CoPdGe4 (R-3m)

The starting structure is a guess, made by putting other elements into a known structure and scaling its cell.

Method
Structure relaxed by r2SCAN in our DFT code. Relaxed separately: the hybrid HSE06 (our DFT code), PBEsol (our DFT code) and the machine-learned potential PET-OMat-S.

Computing times, on virtual CPUs of a shared Intel Xeon server
Method | k-points | One run
r2SCAN (our DFT code) | 10×10×10 | 4.1 min on 1 CPU
PBEsol (our DFT code) | 10×10×10 | 2.1 min on 1 CPU
MGGAC (VASP) | 10×10×10 | not given
r2SCAN+rVV10 (our DFT code) | 10×10×10 | 2.7 min on 1 CPU
HSE06 (our DFT code) | 8×8×8 | 2 min on 6 CPUs
PET-OMat-S | n/a | under 1 s on 1 CPU
One run is the wall time to compute the 6-atom cell from scratch, at fixed geometry with those k-points, plus any analysis of its bands, orbitals and charges, which differs between methods.

The properties listed below are for a state with no moment on Co. HSE06 tends to make a metal's bands too wide and its moments too large, so a GGA is often nearer to measurement. The density of states is a broadened average over interpolated bands, and can be 20% or more from the value at the Fermi level itself.

Structure
data_CoPdGe4
_symmetry_space_group_name_H-M 'R-3m'
_symmetry_Int_Tables_number 166
_cell_length_a 4.039
_cell_length_b 4.039
_cell_length_c 20.746
_cell_angle_alpha 90
_cell_angle_beta 90
_cell_angle_gamma 120
loop_
_atom_site_label
_atom_site_fract_x
_atom_site_fract_y
_atom_site_fract_z
Co1 0 0 0
Ge1 0 0 0.1152
Ge2 0 0 0.3712
Pd1 0 0 0.5

Properties
Property | r2SCAN | HSE06 | PBEsol | PET-OMat-S
Formation energy (eV/atom) | −0.080 | −0.102 | −0.234 | −0.169
Volume per atom (Å³) | 16.29 | 16.14 | 16.12 | 16.79
Bulk modulus (GPa) | n/a | 121 | 124 | 104
Density of states at E_F (states/eV per atom) | 0.32 | 0.23 | 0.35 | n/a
Shear modulus (GPa) | n/a | 41 | n/a | 32
Debye temperature from elasticity (K) | n/a | 304 | n/a | 270
Highest phonon at Γ (cm⁻¹) | 247 | 250 | 247 | 229

It has no band gap in r2SCAN. It has none in HSE06 either.

Stability
At 0 K, r2SCAN finds no imaginary vibration at the zone centre.